Relaxed structures: P6/mmm TaB2(10-11) on Pbam PbZrO3(100)

8 cells of TaB2(10-11) on 1 of PbZrO3(100), with [10-1-2] along [001]; the film is strained by −3.7% and −4.2% in the plane and +1.6% along its normal. The learned potential PET-MAD placed the film on the substrate, for up to three pairs of terminations. DFT then relaxed up to 6 Å on each side of the interface, with the rest of the substrate held and the rest of the film rigid, and the same atoms of each slab alone.

The interface (96 B, 84 O, 28 Pb, 48 Ta and 28 Zr atoms), relaxed in r2SCAN+rVV10:
284
Lattice="8.193 0 0 0 11.8044 0 0 0 48" pbc="T T F"
O 0.007 1.377 6.837
O 4.104 1.502 6.892
Zr 2.041 1.475 7.43
Zr 6.163 1.473 7.429
Pb 8.182 10.057 7.514
Pb 4.089 4.586 7.704
O 2.058 3.02 8.541
O 6.141 3.011 8.55
O 6.246 11.742 8.626
O 1.964 11.758 8.641
O 2.587 5.87 8.833
O 5.597 5.867 8.833
O 1.409 8.964 8.816
O 6.775 8.955 8.816
Pb 8.192 7.52 9.915
Pb 4.096 7.162 9.98
O 4.095 3.99 10.179
Zr 1.996 4.463 10.217
Zr 6.194 4.461 10.216
O 8.192 4.584 10.174
Zr 2.071 10.354 10.189
Zr 6.12 10.352 10.191
O 4.096 9.983 10.31
Pb 8.191 1.55 10.458
Pb 4.093 1.709 10.527
O 0 10.818 10.601
O 1.896 2.721 11.447
O 6.296 2.724 11.451
O 2.292 5.879 11.702
O 5.897 5.881 11.7
O 1.703 8.872 11.718
O 6.491 8.872 11.717
O 2.407 11.7 11.763
O 5.786 11.702 11.759
O 0 1.11 12.838
Pb 0 10.284 12.893
Pb 4.096 10.354 12.851
O 4.096 1.858 12.98
Zr 2.051 7.371 13.082
Zr 6.142 7.371 13.082
Zr 2.051 1.469 13.182
Zr 6.142 1.469 13.182
O 4.096 7.76 13.284
Pb 0 4.382 13.371
Pb 4.096 4.452 13.414
O 0 7.013 13.426
O 1.786 3.086 14.421
O 6.407 3.086 14.421
O 2.232 0 14.602
O 5.961 0 14.602
O 2.439 5.902 14.602
O 5.754 5.902 14.602
O 1.786 8.718 14.784
O 6.407 8.718 14.784
O 0 4.792 15.778
Pb 0 7.422 15.834
Pb 4.096 7.352 15.791
O 4.096 4.045 15.921
Zr 2.051 10.335 16.022
Zr 6.142 10.335 16.022
Zr 2.051 4.433 16.122
Zr 6.142 4.433 16.122
O 4.096 9.947 16.224
Pb 0 1.52 16.311
Pb 4.096 1.45 16.354
O 0 10.694 16.367
O 1.786 2.816 17.361
O 6.407 2.816 17.361
O 2.439 0 17.543
O 5.754 0 17.543
O 2.232 5.902 17.543
O 5.961 5.902 17.543
O 1.786 8.989 17.724
O 6.407 8.989 17.724
O 0 1.11 18.718
Pb 4.096 10.354 18.731
Pb 0 10.284 18.774
O 4.096 1.858 18.861
Zr 2.051 7.371 18.963
Zr 6.142 7.371 18.963
Zr 2.051 1.469 19.063
Zr 6.142 1.469 19.063
O 4.096 7.76 19.164
Pb 0 4.382 19.251
Pb 4.096 4.452 19.294
O 0 7.013 19.307
O 1.786 3.086 20.301
O 6.407 3.086 20.301
O 2.232 0 20.483
O 5.961 0 20.483
O 2.439 5.902 20.483
O 5.754 5.902 20.483
O 1.786 8.718 20.664
O 6.407 8.718 20.664
O 0 4.792 21.659
Pb 0 7.422 21.714
Pb 4.096 7.352 21.671
O 4.096 4.045 21.801
Zr 2.051 10.335 21.903
Zr 6.142 10.335 21.903
Zr 2.051 4.433 22.003
Zr 6.142 4.433 22.003
Pb 4.1 1.335 22.144
O 4.096 9.947 22.105
Pb 0.002 1.453 22.236
O 0 10.661 22.235
O 2.389 0.133 23.294
O 5.806 0.13 23.296
O 1.669 2.959 23.41
O 6.52 2.956 23.407
O 2.218 5.899 23.429
O 5.971 5.898 23.431
O 1.865 9.117 23.649
O 6.326 9.114 23.648
O 0.001 0.987 24.486
O 4.094 7.76 24.526
Pb 4.099 10.038 24.562
Pb 0.001 10.267 24.627
O 4.099 1.807 24.824
Zr 2.02 7.372 24.847
Zr 6.172 7.373 24.848
Zr 2.086 1.456 24.892
Zr 6.113 1.46 24.893
O 8.191 7.356 25.027
Pb 8.192 4.257 25.104
Pb 4.09 4.678 25.142
O 6.797 2.84 26.267
O 1.42 2.862 26.267
O 5.52 6.034 26.302
O 2.678 6.05 26.3
O 1.82 0.04 26.418
O 6.356 0.018 26.415
O 2.384 8.839 26.495
O 5.779 8.822 26.495
Pb 0.031 1.749 27.538
Pb 4.116 7.226 27.505
Zr 2.047 10.336 27.638
Zr 6.126 10.346 27.637
O 8.184 9.924 28.121
O 4.088 10.768 28.14
B 5.703 3.697 29.739
B 1.604 5.145 29.742
B 2.222 3.669 29.898
B 6.319 5.171 29.902
B 2.243 0.752 29.957
B 6.331 2.231 29.969
B 2.236 6.611 29.973
B 6.342 8.091 29.955
B 2.238 9.57 30.034
B 6.334 11.078 30.039
Ta 8.084 9.597 30.191
Ta 3.988 11.053 30.201
B 5.724 0.758 30.376
Ta 8.078 0.757 30.371
B 1.632 2.225 30.399
Ta 3.988 2.237 30.379
Ta 8.053 3.726 30.375
Ta 3.957 5.116 30.378
B 5.729 6.617 30.396
Ta 8.085 6.607 30.378
B 1.626 8.086 30.368
Ta 3.982 8.082 30.365
B 5.742 9.571 30.42
B 1.646 11.075 30.423
B 4.63 0.726 32.024
B 0.54 2.209 32.035
B 4.636 6.634 32.035
B 0.534 8.116 32.022
B 4.632 9.588 32.023
B 0.535 11.058 32.023
B 4.625 3.68 32.086
B 0.528 5.162 32.084
Ta 2.291 0.719 32.385
Ta 6.384 2.2 32.406
Ta 2.285 3.679 32.421
Ta 6.38 5.164 32.422
Ta 2.288 6.642 32.405
Ta 6.387 8.123 32.382
Ta 2.296 9.59 32.365
Ta 6.391 11.056 32.368
B 8.172 0.732 32.745
B 4.071 2.203 32.74
B 8.145 3.685 32.715
B 4.051 5.158 32.721
B 8.168 6.64 32.74
B 4.075 8.11 32.744
B 8.165 9.584 32.713
B 4.068 11.062 32.715
B 7.042 0.735 34.126
B 2.945 2.206 34.13
B 7.045 3.679 34.137
B 2.948 5.163 34.137
B 7.042 6.636 34.13
B 2.945 8.107 34.127
B 7.042 9.585 34.126
B 2.946 11.062 34.125
Ta 4.734 0.729 34.514
Ta 0.626 2.204 34.506
Ta 4.724 3.681 34.519
Ta 0.627 5.161 34.518
Ta 4.722 6.639 34.505
Ta 0.638 8.113 34.515
Ta 4.734 9.587 34.512
Ta 0.637 11.059 34.509
B 2.411 0.732 34.873
B 6.508 2.208 34.873
B 2.411 3.683 34.873
B 6.508 5.159 34.873
B 2.411 6.635 34.873
B 6.508 8.11 34.873
B 2.411 9.586 34.873
B 6.508 11.061 34.873
B 1.331 0.732 36.274
B 5.427 2.208 36.274
B 1.331 3.683 36.274
B 5.427 5.159 36.274
B 1.331 6.635 36.274
B 5.427 8.11 36.274
B 1.331 9.586 36.274
B 5.427 11.061 36.274
Ta 7.205 0.733 36.631
Ta 3.109 2.208 36.631
Ta 7.205 3.684 36.631
Ta 3.109 5.159 36.631
Ta 7.205 6.635 36.631
Ta 3.109 8.11 36.631
Ta 7.205 9.586 36.631
Ta 3.109 11.061 36.631
B 4.888 0.733 36.979
B 0.792 2.208 36.979
B 4.888 3.684 36.979
B 0.792 5.159 36.979
B 4.888 6.635 36.979
B 0.792 8.11 36.979
B 4.888 9.586 36.979
B 0.792 11.061 36.979
B 3.774 0.733 38.38
B 7.871 2.208 38.38
B 3.774 3.684 38.38
B 7.871 5.159 38.38
B 3.774 6.635 38.38
B 7.871 8.11 38.38
B 3.774 9.586 38.38
B 7.871 11.062 38.38
Ta 1.456 0.733 38.726
Ta 5.552 2.209 38.726
Ta 1.456 3.684 38.726
Ta 5.552 5.16 38.726
Ta 1.456 6.636 38.726
Ta 5.552 8.111 38.726
Ta 1.456 9.587 38.726
Ta 5.552 11.062 38.726
B 7.3 0.733 39.057
B 3.204 2.209 39.057
B 7.3 3.684 39.057
B 3.204 5.16 39.057
B 7.3 6.635 39.057
B 3.204 8.111 39.057
B 7.3 9.586 39.057
B 3.204 11.062 39.057
Ta 3.881 0.734 40.718
Ta 7.977 2.209 40.718
Ta 3.881 3.685 40.718
Ta 7.977 5.16 40.718
Ta 3.881 6.636 40.718
Ta 7.977 8.111 40.718
Ta 3.881 9.587 40.718
Ta 7.977 11.062 40.718
B 6.234 0.734 40.974
B 2.137 2.209 40.974
B 6.234 3.685 40.974
B 2.137 5.16 40.974
B 6.234 6.636 40.974
B 2.137 8.112 40.974
B 6.234 9.587 40.974
B 2.137 11.063 40.974
B 1.488 0.733 41.181
B 5.584 2.208 41.181
B 1.488 3.684 41.181
B 5.584 5.159 41.181
B 1.488 6.635 41.181
B 5.584 8.11 41.181
B 1.488 9.586 41.181
B 5.584 11.061 41.181

The strained slab of P6/mmm TaB2(10-11) alone (96 B and 48 Ta atoms), relaxed in r2SCAN+rVV10:
144
Lattice="8.193 0 0 0 11.8044 0 0 0 25.6" pbc="T T F"
B 2.28 0.741 7.156
B 6.377 2.217 7.156
B 2.28 3.692 7.156
B 6.376 5.168 7.156
B 2.28 6.644 7.155
B 6.376 8.119 7.156
B 2.28 9.595 7.156
B 6.377 11.07 7.156
B 5.741 0.741 7.36
B 1.644 2.217 7.361
B 5.741 3.692 7.359
B 1.644 5.168 7.357
B 5.741 6.643 7.362
B 1.644 8.119 7.358
B 5.741 9.595 7.358
B 1.644 11.07 7.361
Ta 8.095 0.741 7.614
Ta 3.998 2.217 7.614
Ta 8.095 3.693 7.614
Ta 3.998 5.168 7.614
Ta 8.095 6.644 7.614
Ta 3.998 8.119 7.614
Ta 8.095 9.594 7.614
Ta 3.998 11.07 7.614
B 4.647 0.741 9.294
B 0.551 2.217 9.294
B 4.647 3.692 9.294
B 0.551 5.168 9.294
B 4.647 6.644 9.294
B 0.551 8.119 9.294
B 4.647 9.595 9.294
B 0.551 11.07 9.294
Ta 2.295 0.741 9.626
Ta 6.392 2.217 9.626
Ta 2.295 3.692 9.626
Ta 6.392 5.168 9.626
Ta 2.295 6.644 9.626
Ta 6.392 8.119 9.626
Ta 2.295 9.595 9.626
Ta 6.392 11.07 9.626
B 8.169 0.741 9.966
B 4.072 2.217 9.966
B 8.169 3.692 9.966
B 4.072 5.168 9.965
B 8.169 6.644 9.966
B 4.072 8.119 9.965
B 8.169 9.595 9.966
B 4.072 11.07 9.966
B 7.046 0.741 11.358
B 2.949 2.217 11.358
B 7.046 3.692 11.358
B 2.949 5.168 11.358
B 7.046 6.644 11.358
B 2.949 8.119 11.358
B 7.046 9.595 11.358
B 2.949 11.07 11.358
Ta 4.728 0.741 11.745
Ta 0.632 2.217 11.745
Ta 4.728 3.692 11.745
Ta 0.632 5.168 11.745
Ta 4.728 6.644 11.745
Ta 0.632 8.119 11.745
Ta 4.728 9.595 11.745
Ta 0.632 11.07 11.745
B 2.413 0.741 12.101
B 6.51 2.217 12.101
B 2.413 3.692 12.101
B 6.51 5.168 12.101
B 2.413 6.644 12.101
B 6.51 8.119 12.101
B 2.413 9.595 12.101
B 6.51 11.07 12.101
B 1.333 0.741 13.501
B 5.429 2.217 13.501
B 1.333 3.692 13.501
B 5.429 5.168 13.501
B 1.333 6.644 13.501
B 5.429 8.119 13.501
B 1.333 9.595 13.501
B 5.429 11.07 13.501
Ta 7.207 0.742 13.859
Ta 3.111 2.217 13.859
Ta 7.207 3.693 13.859
Ta 3.111 5.168 13.859
Ta 7.207 6.644 13.859
Ta 3.111 8.119 13.859
Ta 7.207 9.595 13.859
Ta 3.111 11.07 13.859
B 4.891 0.742 14.207
B 0.794 2.217 14.207
B 4.891 3.693 14.207
B 0.794 5.168 14.207
B 4.891 6.644 14.207
B 0.794 8.119 14.207
B 4.891 9.595 14.207
B 0.794 11.07 14.207
B 3.776 0.742 15.607
B 7.873 2.217 15.607
B 3.776 3.693 15.607
B 7.873 5.168 15.607
B 3.776 6.644 15.607
B 7.873 8.119 15.607
B 3.776 9.595 15.607
B 7.873 11.07 15.607
Ta 1.458 0.742 15.954
Ta 5.554 2.218 15.954
Ta 1.458 3.693 15.954
Ta 5.554 5.169 15.954
Ta 1.458 6.645 15.954
Ta 5.554 8.12 15.954
Ta 1.458 9.596 15.954
Ta 5.554 11.071 15.954
B 7.302 0.742 16.284
B 3.206 2.218 16.284
B 7.302 3.693 16.284
B 3.206 5.169 16.284
B 7.302 6.644 16.284
B 3.206 8.12 16.284
B 7.302 9.595 16.284
B 3.206 11.071 16.284
Ta 3.883 0.743 17.945
Ta 7.979 2.218 17.945
Ta 3.883 3.694 17.945
Ta 7.979 5.169 17.945
Ta 3.883 6.645 17.945
Ta 7.979 8.12 17.945
Ta 3.883 9.596 17.945
Ta 7.979 11.071 17.945
B 6.236 0.743 18.201
B 2.139 2.218 18.201
B 6.236 3.694 18.201
B 2.139 5.17 18.201
B 6.236 6.645 18.201
B 2.139 8.121 18.201
B 6.236 9.596 18.201
B 2.139 11.072 18.201
B 1.49 0.742 18.408
B 5.587 2.217 18.408
B 1.49 3.693 18.408
B 5.587 5.168 18.408
B 1.49 6.644 18.408
B 5.587 8.119 18.408
B 1.49 9.595 18.408
B 5.587 11.07 18.408

The interface (96 B, 84 O, 28 Pb, 48 Ta and 28 Zr atoms), relaxed in r2SCAN+rVV10:
284
Lattice="8.193 0 0 0 11.8044 0 0 0 48" pbc="T T F"
O 0.012 1.425 6.812
O 4.096 1.377 6.875
Zr 2.069 1.296 7.427
Zr 6.126 1.264 7.415
Pb 8.155 4.048 7.57
Pb 4.178 4.566 7.63
Pb 8.129 7.485 8.276
O 6.296 2.93 8.393
O 1.898 2.95 8.439
O 2.515 5.718 8.613
O 5.843 5.673 8.592
O 2.061 11.709 8.703
O 6.102 11.785 8.79
O 6.601 8.797 8.896
O 1.728 8.575 9.121
O 0.02 4.567 9.79
Pb 3.655 7.378 9.763
O 4.118 3.993 10.01
Zr 2.071 4.438 10.235
Zr 6.157 10.19 10.176
Zr 1.995 10.26 10.196
Zr 6.132 4.52 10.263
O 4.073 9.98 10.35
Pb 8.167 1.464 10.511
Pb 4.146 1.39 10.552
O 8.188 10.736 10.622
O 6.383 2.796 11.456
O 1.809 2.853 11.508
O 2.296 5.982 11.55
O 2.432 0.032 11.665
O 5.747 0.02 11.682
O 5.976 5.851 11.722
O 6.354 9.026 11.924
O 1.865 9.049 11.958
O 0 1.11 12.849
Pb 0 10.284 12.904
Pb 4.096 10.354 12.862
O 4.096 1.858 12.992
Zr 2.051 7.371 13.093
Zr 6.142 7.371 13.093
Zr 2.051 1.469 13.193
Zr 6.142 1.469 13.193
O 4.096 7.76 13.295
Pb 0 4.382 13.382
Pb 4.096 4.452 13.425
O 0 7.013 13.437
O 1.786 3.086 14.432
O 6.407 3.086 14.432
O 2.232 0 14.613
O 5.961 0 14.613
O 2.439 5.902 14.613
O 5.754 5.902 14.613
O 1.786 8.718 14.795
O 6.407 8.718 14.795
O 0 4.792 15.789
Pb 0 7.422 15.845
Pb 4.096 7.352 15.802
O 4.096 4.045 15.932
Zr 2.051 10.335 16.034
Zr 6.142 10.335 16.034
Zr 2.051 4.433 16.133
Zr 6.142 4.433 16.133
O 4.096 9.947 16.235
Pb 0 1.52 16.322
Pb 4.096 1.45 16.365
O 0 10.694 16.378
O 1.786 2.816 17.372
O 6.407 2.816 17.372
O 2.439 0 17.553
O 5.754 0 17.553
O 2.232 5.902 17.553
O 5.961 5.902 17.553
O 1.786 8.989 17.735
O 6.407 8.989 17.735
O 0 1.11 18.729
Pb 4.096 10.354 18.742
Pb 0 10.284 18.785
O 4.096 1.858 18.872
Zr 2.051 7.371 18.974
Zr 6.142 7.371 18.974
Zr 2.051 1.469 19.074
Zr 6.142 1.469 19.074
O 4.096 7.76 19.175
Pb 0 4.382 19.262
Pb 4.096 4.452 19.305
O 0 7.013 19.318
O 1.786 3.086 20.312
O 6.407 3.086 20.312
O 2.232 0 20.494
O 5.961 0 20.494
O 2.439 5.902 20.494
O 5.754 5.902 20.494
O 1.786 8.718 20.675
O 6.407 8.718 20.675
O 0 4.792 21.67
Pb 0 7.422 21.725
Pb 4.096 7.352 21.682
O 4.096 4.045 21.812
Zr 2.051 10.335 21.914
Zr 6.142 10.335 21.914
Zr 2.051 4.433 22.014
Zr 6.142 4.433 22.014
O 4.096 9.947 22.115
Pb 4.042 1.431 22.262
Pb 8.156 1.528 22.253
O 0.002 10.593 22.278
O 1.772 2.788 23.203
O 2.419 0 23.408
O 5.75 0.03 23.381
O 6.513 2.918 23.358
O 5.952 5.98 23.369
O 2.333 5.816 23.553
O 1.904 8.983 23.634
O 6.317 9.055 23.687
O 8.173 1.036 24.595
Pb 8.189 10.259 24.636
Pb 4.13 10.386 24.562
O 4.054 1.857 24.694
Zr 6.13 7.34 24.799
Zr 2.06 7.367 24.869
Zr 1.99 1.437 24.971
Zr 6.09 1.512 25.019
O 0.015 7.235 25.075
O 4.138 7.786 25.256
Pb 7.952 4.219 25.385
Pb 3.577 4.312 25.378
O 1.762 3.134 26.006
O 6.531 2.891 26.305
O 5.838 11.711 26.301
O 2.3 11.744 26.357
O 2.42 6.055 26.476
O 6.058 6.179 26.537
O 1.745 8.78 26.634
O 6.545 8.841 26.69
Pb 4.156 7.073 27.443
Pb 8.063 7.168 27.416
Zr 2.04 10.382 27.682
Zr 6.165 10.437 27.702
O 4.111 9.899 28.167
O 0.018 10.865 28.188
B 5.738 2.298 29.797
B 1.642 3.774 29.874
B 6.369 3.773 29.929
B 6.362 0.823 29.958
B 2.268 2.296 29.956
B 2.269 5.253 29.967
B 6.392 6.731 30.04
B 2.243 8.199 30.007
B 5.756 5.253 30.076
B 6.371 9.657 30.105
B 2.288 11.178 30.087
Ta 4.018 9.693 30.284
Ta 8.12 11.136 30.261
B 1.653 0.847 30.404
Ta 4.022 0.866 30.435
Ta 8.087 2.316 30.401
Ta 4.005 3.766 30.404
Ta 8.103 5.225 30.427
B 1.657 6.715 30.407
Ta 4.011 6.718 30.401
B 5.756 8.188 30.46
Ta 8.107 8.191 30.462
B 1.676 9.676 30.463
B 5.769 11.165 30.458
B 0.556 0.821 32.065
B 4.648 2.301 32.116
B 0.553 3.772 32.115
B 4.654 5.253 32.107
B 0.573 6.721 32.099
B 4.653 8.208 32.072
B 0.562 9.688 32.088
B 4.658 11.15 32.08
Ta 6.413 0.819 32.423
Ta 2.303 2.299 32.447
Ta 6.397 3.776 32.437
Ta 6.401 6.726 32.447
Ta 2.324 8.21 32.429
Ta 6.41 9.687 32.435
Ta 2.317 11.148 32.44
Ta 2.317 5.253 32.456
B 4.091 0.825 32.78
B 8.173 2.298 32.766
B 4.074 3.775 32.765
B 8.183 5.248 32.776
B 4.095 6.729 32.791
B 0.003 8.204 32.788
B 4.094 9.68 32.773
B 8.191 11.159 32.769
B 2.964 0.828 34.173
B 7.062 2.301 34.17
B 2.967 3.776 34.18
B 7.064 5.249 34.176
B 2.967 6.726 34.176
B 7.067 8.199 34.176
B 2.97 9.678 34.177
B 7.063 11.16 34.17
Ta 4.746 2.297 34.548
Ta 0.651 0.827 34.559
Ta 0.646 3.774 34.56
Ta 4.744 5.251 34.557
Ta 0.652 6.73 34.562
Ta 4.756 8.204 34.556
Ta 0.658 9.678 34.556
Ta 4.75 11.156 34.553
B 6.528 0.825 34.918
B 2.432 2.3 34.918
B 6.528 3.776 34.918
B 2.432 5.252 34.918
B 6.528 6.727 34.918
B 2.432 8.203 34.918
B 6.528 9.678 34.918
B 2.432 11.154 34.918
B 5.448 0.825 36.319
B 1.351 2.301 36.319
B 5.448 3.776 36.319
B 1.351 5.252 36.319
B 5.448 6.727 36.319
B 1.351 8.203 36.319
B 5.448 9.678 36.319
B 1.351 11.154 36.319
Ta 3.13 0.825 36.676
Ta 7.226 2.301 36.676
Ta 3.13 3.776 36.676
Ta 7.226 5.252 36.676
Ta 3.13 6.727 36.676
Ta 7.226 8.203 36.676
Ta 3.13 9.678 36.676
Ta 7.226 11.154 36.676
B 0.813 0.825 37.024
B 4.909 2.301 37.024
B 0.813 3.776 37.024
B 4.909 5.252 37.024
B 0.813 6.728 37.024
B 4.909 8.203 37.024
B 0.813 9.679 37.024
B 4.909 11.154 37.024
B 7.892 0.825 38.425
B 3.795 2.301 38.425
B 7.892 3.776 38.425
B 3.795 5.252 38.425
B 7.892 6.728 38.425
B 3.795 8.203 38.425
B 7.892 9.679 38.425
B 3.795 11.154 38.425
Ta 5.573 0.826 38.771
Ta 1.477 2.302 38.771
Ta 5.573 3.777 38.771
Ta 1.477 5.253 38.771
Ta 5.573 6.728 38.771
Ta 1.477 8.204 38.771
Ta 5.573 9.679 38.771
Ta 1.477 11.155 38.771
B 3.225 0.826 39.101
B 7.321 2.301 39.101
B 3.225 3.777 39.101
B 7.321 5.253 39.101
B 3.225 6.728 39.101
B 7.321 8.204 39.101
B 3.225 9.679 39.101
B 7.321 11.155 39.101
Ta 7.998 0.826 40.763
Ta 3.901 2.302 40.763
Ta 7.998 3.777 40.763
Ta 3.901 5.253 40.763
Ta 7.998 6.728 40.763
Ta 3.901 8.204 40.763
Ta 7.998 9.679 40.763
Ta 3.901 11.155 40.763
B 2.158 0.827 41.019
B 6.255 2.302 41.019
B 2.158 3.778 41.019
B 6.255 5.253 41.019
B 2.158 6.729 41.019
B 6.255 8.204 41.019
B 2.158 9.68 41.019
B 6.255 11.155 41.019
B 5.605 0.825 41.225
B 1.509 2.301 41.225
B 5.605 3.776 41.225
B 1.509 5.252 41.225
B 5.605 6.727 41.225
B 1.509 8.203 41.225
B 5.605 9.678 41.225
B 1.509 11.154 41.225
